Relaxed crystal structures

Sb3TeI4Cl3 (P3m1), relaxed in vdW-DF3-opt2:
{"group": "P3m1", "cell": {"a": 8.37, "c": 6.564}, "sites": [["Sb", "3d", 0.159, 0.841, 0], ["Te", "1a", 0, 0, 0.2867], ["I", "1b", "1/3", "2/3", 0.7021], ["I", "3d", 0.5078, 0.4922, 0.254], ["Cl", "3d", 0.8485, 0.1515, 0.7662]]}

Hg2Sb3Cl (C2/c), relaxed in vdW-DF3-opt2:
{"group": "C2/c", "cell": {"a": 7.953, "b": 10.544, "c": 9.155, "beta": 104.58}, "sites": [["Hg", "8f", 0.2267, 0.1479, 0.146], ["Sb", "4e", 0, 0.2993, 0.25], ["Sb", "8f", 0.1688, 0.4507, 0.5028], ["Cl", "4e", 0, 0.8343, 0.25]]}

KSbCl4 (P2/c), relaxed in vdW-DF3-opt2:
{"group": "P2/c", "cell": {"a": 6.748, "b": 6.937, "c": 7.65, "beta": 101.62}, "sites": [["K", "2e", 0, 0.236, 0.25], ["Sb", "2f", 0.5, 0.6539, 0.25], ["Cl", "4g", 0.2823, 0.0883, 0.5928], ["Cl", "4g", 0.2409, 0.4031, -0.029]]}

CsSbCl4 (C2/m), relaxed in vdW-DF3-opt2:
{"group": "C2/m", "cell": {"a": 12.412, "b": 7.276, "c": 8.878, "beta": 115.74}, "sites": [["Cs", "4i", 0.1145, 0, 0.3682], ["Sb", "4i", 0.3836, 0, 0.1054], ["Cl", "4g", 0, 0.2393, 0], ["Cl", "4i", 0.4246, 0, 0.6443], ["Cl", "8j", 0.1807, 0.2413, 0.7565]]}

CsSbCl4 (P2/c), relaxed in vdW-DF3-opt2:
{"group": "P2/c", "cell": {"a": 7.213, "b": 6.826, "c": 8.19, "beta": 99.72}, "sites": [["Cs", "2e", 0, 0.2153, 0.25], ["Sb", "2f", 0.5, 0.6299, 0.25], ["Cl", "4g", 0.3123, 0.1104, 0.5985], ["Cl", "4g", 0.2561, 0.3867, -0.0384]]}

CsSbCl4 (P-1), relaxed in vdW-DF3-opt2:
{"group": "P-1", "cell": {"a": 6.902, "b": 6.728, "c": 8.477, "alpha": 82.38, "beta": 99.66, "gamma": 83.53}, "sites": [["Cs", "2i", 0.0682, 0.1954, 0.2862], ["Sb", "2i", 0.4897, 0.6277, 0.2369], ["Cl", "2i", 0.3683, 0.0914, 0.656], ["Cl", "2i", 0.7468, 0.1222, 0.9531], ["Cl", "2i", 0.2584, 0.3917, 0.9549], ["Cl", "2i", 0.7679, 0.3621, 0.5469]]}
